Relaxed structures from a DFT study of N2 adsorbed on Rh(111)

They can include metastable forms and reference structures, such as a clean host or a free molecule. Learned potentials proposed many of the starting structures, and made any amorphous part.

A slab (N2Rh64), relaxed in rev-vdW-DF2 with the first 32 atoms held:
66
Lattice="10.7803 0 0 -5.3901 9.336 0 0 0 22.5" pbc="T T F"
Rh 0 1.556 6
Rh 2.695 1.556 6
Rh 5.39 1.556 6
Rh 8.085 1.556 6
Rh -1.347 3.89 6
Rh 1.347 3.89 6
Rh 4.043 3.89 6
Rh 6.738 3.89 6
Rh -2.695 6.224 6
Rh 0 6.224 6
Rh 2.695 6.224 6
Rh 5.39 6.224 6
Rh -4.043 8.558 6
Rh -1.348 8.558 6
Rh 1.348 8.558 6
Rh 4.043 8.558 6
Rh 1.347 0.778 8.2
Rh 4.043 0.778 8.2
Rh 6.738 0.778 8.2
Rh 9.433 0.778 8.2
Rh 0 3.112 8.2
Rh 2.695 3.112 8.2
Rh 5.39 3.112 8.2
Rh 8.085 3.112 8.2
Rh -1.347 5.446 8.2
Rh 1.347 5.446 8.2
Rh 4.043 5.446 8.2
Rh 6.738 5.446 8.2
Rh -2.695 7.78 8.2
Rh 0 7.78 8.2
Rh 2.695 7.78 8.2
Rh 5.39 7.78 8.2
Rh -0.003 0.008 10.364
Rh 2.688 0.008 10.365
Rh 5.385 0.003 10.363
Rh 8.08 0.003 10.364
Rh -1.348 2.338 10.363
Rh 1.343 2.35 10.387
Rh 4.033 2.339 10.363
Rh 6.732 2.337 10.363
Rh -2.694 4.67 10.364
Rh 0.005 4.665 10.386
Rh 2.679 4.664 10.387
Rh 5.38 4.67 10.365
Rh -1.348 7 10.364
Rh 1.343 7 10.364
Rh 4.034 7 10.364
Rh 6.733 7.005 10.363
Rh -0.019 1.543 12.523
Rh 2.702 1.54 12.526
Rh 5.386 1.559 12.53
Rh 8.075 1.558 12.53
Rh -1.38 3.893 12.527
Rh 4.06 3.893 12.526
Rh 6.73 3.894 12.528
Rh -2.706 6.231 12.53
Rh 2.696 6.247 12.524
Rh 5.386 6.23 12.529
Rh -0.018 6.25 12.527
Rh -4.05 8.559 12.529
Rh -1.355 8.562 12.528
Rh 1.341 8.566 12.53
Rh 4.035 8.562 12.529
Rh 1.342 3.893 12.706
N 1.327 3.884 14.632
N 1.32 3.873 15.749

A slab (N2Rh64), relaxed in rev-vdW-DF2 with the first 32 atoms held:
66
Lattice="10.7803 0 0 -5.3901 9.336 0 0 0 22.5" pbc="T T F"
Rh 0 1.556 6
Rh 2.695 1.556 6
Rh 5.39 1.556 6
Rh 8.085 1.556 6
Rh -1.347 3.89 6
Rh 1.347 3.89 6
Rh 4.043 3.89 6
Rh 6.738 3.89 6
Rh -2.695 6.224 6
Rh 0 6.224 6
Rh 2.695 6.224 6
Rh 5.39 6.224 6
Rh -4.043 8.558 6
Rh -1.348 8.558 6
Rh 1.348 8.558 6
Rh 4.043 8.558 6
Rh 1.347 0.778 8.2
Rh 4.043 0.778 8.2
Rh 6.738 0.778 8.2
Rh 9.433 0.778 8.2
Rh 0 3.112 8.2
Rh 2.695 3.112 8.2
Rh 5.39 3.112 8.2
Rh 8.085 3.112 8.2
Rh -1.347 5.446 8.2
Rh 1.347 5.446 8.2
Rh 4.043 5.446 8.2
Rh 6.738 5.446 8.2
Rh -2.695 7.78 8.2
Rh 0 7.78 8.2
Rh 2.695 7.78 8.2
Rh 5.39 7.78 8.2
Rh 2.688 -0.001 10.363
Rh 5.389 0.007 10.361
Rh 8.081 0.003 10.366
Rh 10.776 0 10.363
Rh 1.34 2.336 10.361
Rh 4.042 2.339 10.361
Rh 6.731 2.349 10.378
Rh 9.425 2.338 10.364
Rh -0.01 4.672 10.363
Rh 2.694 4.672 10.359
Rh 5.389 4.675 10.388
Rh 8.067 4.665 10.373
Rh -1.358 7.002 10.36
Rh 1.348 7.006 10.361
Rh 4.046 6.997 10.377
Rh 6.723 6.995 10.375
Rh 5.377 1.548 12.525
Rh -0.003 1.562 12.529
Rh 2.684 1.555 12.529
Rh 8.087 1.551 12.529
Rh -1.338 3.892 12.531
Rh 1.335 3.893 12.527
Rh 3.997 3.875 12.509
Rh -2.666 6.25 12.509
Rh -0.003 6.231 12.526
Rh 2.669 6.23 12.526
Rh -4.045 8.579 12.529
Rh -1.349 8.566 12.527
Rh 1.338 8.563 12.53
Rh 4.033 8.576 12.528
Rh 6.758 3.865 12.652
Rh 5.369 6.265 12.654
N 6.293 4.529 14.57
N 5.723 5.534 14.57

A slab (N2Rh64), relaxed in rev-vdW-DF2 with the first 32 atoms held:
66
Lattice="10.7803 0 0 -5.3901 9.336 0 0 0 22.5" pbc="T T F"
Rh 0 1.556 6
Rh 2.695 1.556 6
Rh 5.39 1.556 6
Rh 8.085 1.556 6
Rh -1.347 3.89 6
Rh 1.347 3.89 6
Rh 4.043 3.89 6
Rh 6.738 3.89 6
Rh -2.695 6.224 6
Rh 0 6.224 6
Rh 2.695 6.224 6
Rh 5.39 6.224 6
Rh -4.043 8.558 6
Rh -1.348 8.558 6
Rh 1.348 8.558 6
Rh 4.043 8.558 6
Rh 1.347 0.778 8.2
Rh 4.043 0.778 8.2
Rh 6.738 0.778 8.2
Rh 9.433 0.778 8.2
Rh 0 3.112 8.2
Rh 2.695 3.112 8.2
Rh 5.39 3.112 8.2
Rh 8.085 3.112 8.2
Rh -1.347 5.446 8.2
Rh 1.347 5.446 8.2
Rh 4.043 5.446 8.2
Rh 6.738 5.446 8.2
Rh -2.695 7.78 8.2
Rh 0 7.78 8.2
Rh 2.695 7.78 8.2
Rh 5.39 7.78 8.2
Rh 2.689 0.004 10.364
Rh 5.387 0.008 10.364
Rh 8.077 0.008 10.365
Rh 10.775 0.004 10.363
Rh 1.342 2.337 10.363
Rh 4.041 2.339 10.363
Rh 9.423 2.34 10.363
Rh 6.732 2.35 10.387
Rh -0.011 4.671 10.365
Rh 2.696 4.67 10.363
Rh 5.394 4.666 10.386
Rh 8.069 4.665 10.386
Rh -1.356 7.001 10.364
Rh 1.343 7.005 10.363
Rh 4.041 7 10.363
Rh 6.733 7.001 10.363
Rh 5.37 1.544 12.523
Rh 8.091 1.54 12.526
Rh -0.005 1.559 12.53
Rh 2.684 1.559 12.53
Rh -1.331 3.893 12.526
Rh 1.339 3.895 12.528
Rh 4.01 3.893 12.527
Rh -2.695 6.247 12.523
Rh -0.006 6.23 12.529
Rh 2.683 6.231 12.529
Rh 5.371 6.251 12.527
Rh -4.051 8.566 12.53
Rh -1.355 8.563 12.529
Rh 1.339 8.56 12.529
Rh 4.034 8.562 12.528
Rh 6.732 3.893 12.706
N 6.723 3.9 14.632
N 6.721 3.901 15.749

A slab (N2Rh64), relaxed in rev-vdW-DF2 with the first 32 atoms held:
66
Lattice="10.7803 0 0 -5.3901 9.336 0 0 0 22.5" pbc="T T F"
Rh 0 1.556 6
Rh 2.695 1.556 6
Rh 5.39 1.556 6
Rh 8.085 1.556 6
Rh -1.347 3.89 6
Rh 1.347 3.89 6
Rh 4.043 3.89 6
Rh 6.738 3.89 6
Rh -2.695 6.224 6
Rh 0 6.224 6
Rh 2.695 6.224 6
Rh 5.39 6.224 6
Rh -4.043 8.558 6
Rh -1.348 8.558 6
Rh 1.348 8.558 6
Rh 4.043 8.558 6
Rh 1.347 0.778 8.2
Rh 4.043 0.778 8.2
Rh 6.738 0.778 8.2
Rh 9.433 0.778 8.2
Rh 0 3.112 8.2
Rh 2.695 3.112 8.2
Rh 5.39 3.112 8.2
Rh 8.085 3.112 8.2
Rh -1.347 5.446 8.2
Rh 1.347 5.446 8.2
Rh 4.043 5.446 8.2
Rh 6.738 5.446 8.2
Rh -2.695 7.78 8.2
Rh 0 7.78 8.2
Rh 2.695 7.78 8.2
Rh 5.39 7.78 8.2
Rh -0.005 0.017 10.387
Rh 2.685 0.006 10.363
Rh 5.384 0.003 10.363
Rh 8.084 0.005 10.363
Rh -1.344 2.332 10.386
Rh 1.331 2.33 10.386
Rh 4.031 2.337 10.365
Rh 6.738 2.336 10.363
Rh -0.005 4.667 10.363
Rh 2.686 4.667 10.364
Rh 5.385 4.671 10.363
Rh 8.084 4.666 10.363
Rh -1.353 7.005 10.363
Rh 1.341 7.005 10.364
Rh 4.039 7.01 10.364
Rh 6.729 7.01 10.365
Rh 2.711 1.559 12.526
Rh 5.381 1.561 12.528
Rh 8.051 1.559 12.527
Rh -1.367 3.917 12.527
Rh 1.347 3.913 12.523
Rh 4.037 3.896 12.529
Rh 6.725 3.897 12.529
Rh -2.704 6.228 12.528
Rh -0.008 6.232 12.53
Rh 2.687 6.228 12.529
Rh 5.381 6.225 12.529
Rh -4.038 8.542 12.526
Rh 4.022 8.546 12.524
Rh -1.353 8.561 12.53
Rh 1.336 8.56 12.53
Rh -0.007 1.56 12.707
N -0.023 1.57 14.632
N -0.03 1.575 15.75

A slab (N2Rh64), relaxed in rev-vdW-DF2 with the first 32 atoms held:
66
Lattice="10.7803 0 0 -5.3901 9.336 0 0 0 22.5" pbc="T T F"
Rh 0 1.556 6
Rh 2.695 1.556 6
Rh 5.39 1.556 6
Rh 8.085 1.556 6
Rh -1.347 3.89 6
Rh 1.347 3.89 6
Rh 4.043 3.89 6
Rh 6.738 3.89 6
Rh -2.695 6.224 6
Rh 0 6.224 6
Rh 2.695 6.224 6
Rh 5.39 6.224 6
Rh -4.043 8.558 6
Rh -1.348 8.558 6
Rh 1.348 8.558 6
Rh 4.043 8.558 6
Rh 1.347 0.778 8.2
Rh 4.043 0.778 8.2
Rh 6.738 0.778 8.2
Rh 9.433 0.778 8.2
Rh 0 3.112 8.2
Rh 2.695 3.112 8.2
Rh 5.39 3.112 8.2
Rh 8.085 3.112 8.2
Rh -1.347 5.446 8.2
Rh 1.347 5.446 8.2
Rh 4.043 5.446 8.2
Rh 6.738 5.446 8.2
Rh -2.695 7.78 8.2
Rh 0 7.78 8.2
Rh 2.695 7.78 8.2
Rh 5.39 7.78 8.2
Rh -0.005 0.017 10.387
Rh 2.685 0.006 10.363
Rh 5.384 0.003 10.364
Rh 8.084 0.005 10.363
Rh -1.344 2.332 10.386
Rh 1.331 2.33 10.387
Rh 4.031 2.337 10.365
Rh 6.739 2.336 10.364
Rh -0.005 4.667 10.363
Rh 2.686 4.667 10.364
Rh 5.385 4.671 10.363
Rh 8.084 4.666 10.364
Rh -1.353 7.006 10.363
Rh 1.341 7.006 10.364
Rh 4.039 7.01 10.364
Rh 6.73 7.01 10.365
Rh 2.711 1.559 12.527
Rh 5.382 1.561 12.528
Rh 8.052 1.559 12.527
Rh -1.367 3.917 12.527
Rh 1.348 3.913 12.524
Rh 4.037 3.896 12.53
Rh 6.725 3.897 12.53
Rh -2.704 6.229 12.528
Rh -0.008 6.232 12.53
Rh 2.687 6.229 12.529
Rh 5.382 6.226 12.53
Rh -4.037 8.542 12.526
Rh 4.022 8.546 12.524
Rh -1.353 8.561 12.53
Rh 1.336 8.561 12.53
Rh -0.007 1.56 12.708
N -0.02 1.562 14.635
N -0.028 1.562 15.752
